Relaxed surfaces of CaCdW2O8 (I-4)

Miller indices refer to the conventional cell with roughly a = 5.3 Å, c = 11.3 Å. A slab's termination, or an adsorbate's site, needn't be the most stable one. Unless it was free, the lattice is the bulk crystal's, which may come from another functional.

A (100) slab (4 Ca, 4 Cd, 32 O and 8 W atoms), relaxed in r2SCAN with the first 16 atoms held:
48
Lattice="5.2133 0 0 0 11.2338 0 0 0 25.3683" pbc="T T F"
W 2.607 0 11.381
W 0 2.808 11.381
Ca 2.607 5.617 11.381
Cd 0 8.425 11.381
O 1.257 3.783 12.202
O 3.871 10.255 12.188
O 1.8 0.979 12.645
O 4.392 1.834 12.638
O 0.807 6.596 12.723
O 3.428 7.451 12.731
O 3.949 4.638 13.181
O 1.35 9.4 13.166
Ca 0 0 13.988
Cd 2.607 2.808 13.988
W 0 5.617 13.988
W 2.607 8.425 13.988
O 0.584 6.409 7.536
O 3.21 7.32 7.628
O 3.974 4.203 7.963
O 1.532 9.623 7.969
W 5.015 5.476 8.734
W 2.534 8.389 8.792
Ca 0.028 10.991 8.944
Cd 2.565 2.984 9.063
O 1.15 4.563 9.595
O 3.903 9.347 9.565
O 3.346 0.955 10.022
O 0.745 1.818 10.044
O 4.253 6.485 10.038
O 1.646 7.509 10.112
O 3.9 3.778 10.691
O 1.311 10.267 10.652
O 1.296 4.65 14.716
O 3.92 9.395 14.678
O 3.567 0.868 15.331
O 0.961 1.892 15.257
O 4.474 6.572 15.347
O 1.862 7.435 15.324
O 3.917 3.73 15.803
O 1.457 10.18 15.773
Cd 0.041 8.601 16.305
Ca 2.578 5.374 16.425
W 0.073 2.772 16.576
W 2.805 11.093 16.634
O 1.075 4.006 17.4
O 3.846 9.82 17.405
O 4.61 1.703 17.74
O 2.022 0.792 17.832
